Relaxed surfaces of Ta2V3Mn (R-3m)

Miller indices refer to the conventional cell with roughly a = 5.0 Å, c = 11.9 Å. A slab's termination, or an adsorbate's site, needn't be the most stable one. Unless it was free, the lattice is the bulk crystal's, which may come from another functional.

A (02-21) slab (4 Mn, 8 Ta and 12 V atoms), relaxed in RPBE with the first 13 atoms held:
24
Lattice="5.0639 0 0 -2.532 8.1871 0 0 0 22.7221" pbc="T T F"
Ta 0 4.481 6.401
V 1.184 1.88 6.512
V 3.88 1.88 6.512
V 2.532 5.988 6.45
Ta 0 7.392 6.925
Mn 2.532 3.71 7.497
Ta 2.532 8.154 8.358
V 2.532 1.46 8.628
V -1.266 5.553 8.628
V 1.266 5.553 8.628
Ta 0 2.952 8.899
Mn 0 7.404 9.707
Ta 2.532 3.669 10.515
V 1.262 1.069 10.788
V 3.802 1.069 10.788
V 0 5.175 10.807
Ta 2.532 6.653 11.03
Mn 0 2.905 11.904
Ta 0 7.391 12.592
V -1.316 4.739 12.915
V 1.316 4.739 12.915
V 0 0.579 13.007
Ta 2.532 2.125 13.04
Mn 2.532 6.741 13.708

A (02-21) slab (4 Mn, 8 Ta and 12 V atoms), relaxed in RPBE with the first 13 atoms held:
24
Lattice="5.0639 0 0 -2.532 8.1871 0 0 0 22.7221" pbc="T T F"
Mn 2.532 6.737 6.513
V 0 0.595 7.222
Ta 2.532 2.126 7.188
V -1.314 4.733 7.311
V 1.314 4.733 7.311
Ta 0 7.387 7.627
Mn 0 2.919 8.358
Ta 2.532 6.654 9.165
V 1.266 1.068 9.436
V 3.798 1.068 9.436
V 0 5.162 9.436
Ta 2.532 3.669 9.707
Mn 0 7.404 10.515
Ta 0 2.941 11.312
V -1.275 5.538 11.579
V 1.275 5.538 11.579
V 2.532 1.494 11.655
Ta 2.532 8.132 11.853
Mn 2.532 3.725 12.743
Ta 0 7.369 13.277
V 1.157 1.861 13.727
V 3.907 1.861 13.727
Ta 0 4.479 13.814
V 2.532 5.978 13.78

A (02-21) slab with H added as an adsorbate (1 H, 4 Mn, 8 Ta and 12 V atoms), relaxed in RPBE with the first 13 atoms held:
25
Lattice="5.0639 0 0 -2.532 8.1871 0 0 0 22.7221" pbc="T T F"
Mn 2.532 6.737 6.513
V 0 0.595 7.222
Ta 2.532 2.126 7.188
V -1.314 4.733 7.311
V 1.314 4.733 7.311
Ta 0 7.387 7.627
Mn 0 2.919 8.358
Ta 2.532 6.654 9.165
V 1.266 1.068 9.436
V 3.798 1.068 9.436
V 0 5.162 9.436
Ta 2.532 3.669 9.707
Mn 0 7.404 10.515
Ta 0 2.947 11.312
V 2.532 1.493 11.639
V -1.272 5.549 11.578
V 1.273 5.548 11.577
Ta 2.532 8.143 11.858
Mn 2.532 3.721 12.729
Ta 0.001 7.411 13.316
V 1.195 1.878 13.733
V 3.867 1.886 13.737
V 2.535 5.963 13.742
Ta 0.002 4.458 13.808
H 2.531 0.753 14.684

A (02-21) slab with H added as an adsorbate (1 H, 4 Mn, 8 Ta and 12 V atoms), relaxed in RPBE with the first 13 atoms held:
25
Lattice="5.0639 0 0 -2.532 8.1871 0 0 0 22.7221" pbc="T T F"
Mn 2.532 6.737 6.513
V 0 0.595 7.222
Ta 2.532 2.126 7.188
V -1.314 4.733 7.311
V 1.314 4.733 7.311
Ta 0 7.387 7.627
Mn 0 2.919 8.358
Ta 2.532 6.654 9.165
V 1.266 1.068 9.436
V 3.798 1.068 9.436
V 0 5.162 9.436
Ta 2.532 3.669 9.707
Mn 0 7.404 10.515
Ta -0.005 2.935 11.309
V -1.284 5.534 11.569
V 1.268 5.544 11.582
V 2.533 1.497 11.657
Ta 2.534 8.135 11.854
Mn 2.517 3.716 12.751
Ta -0.014 7.351 13.286
V 3.911 1.823 13.724
V 1.172 1.892 13.738
Ta -0.024 4.475 13.814
V 2.521 5.948 13.791
H -0.823 6.129 14.73

A (02-21) slab with H added as an adsorbate (1 H, 4 Mn, 8 Ta and 12 V atoms), relaxed in RPBE with the first 13 atoms held:
25
Lattice="5.0639 0 0 -2.532 8.1871 0 0 0 22.7221" pbc="T T F"
Mn 2.532 6.737 6.513
V 0 0.595 7.222
Ta 2.532 2.126 7.188
V -1.314 4.733 7.311
V 1.314 4.733 7.311
Ta 0 7.387 7.627
Mn 0 2.919 8.358
Ta 2.532 6.654 9.165
V 1.266 1.068 9.436
V 3.798 1.068 9.436
V 0 5.162 9.436
Ta 2.532 3.669 9.707
Mn 0 7.404 10.515
Ta 0.002 2.939 11.323
V 2.523 1.489 11.624
V 1.285 5.545 11.59
V -1.261 5.553 11.595
Ta 2.533 8.152 11.862
Mn 2.538 3.708 12.728
Ta 0.024 7.427 13.295
V 1.191 1.741 13.745
V 3.746 1.938 13.794
Ta 0.071 4.441 13.811
V 2.602 5.973 13.752
H 0.014 2.73 14.928
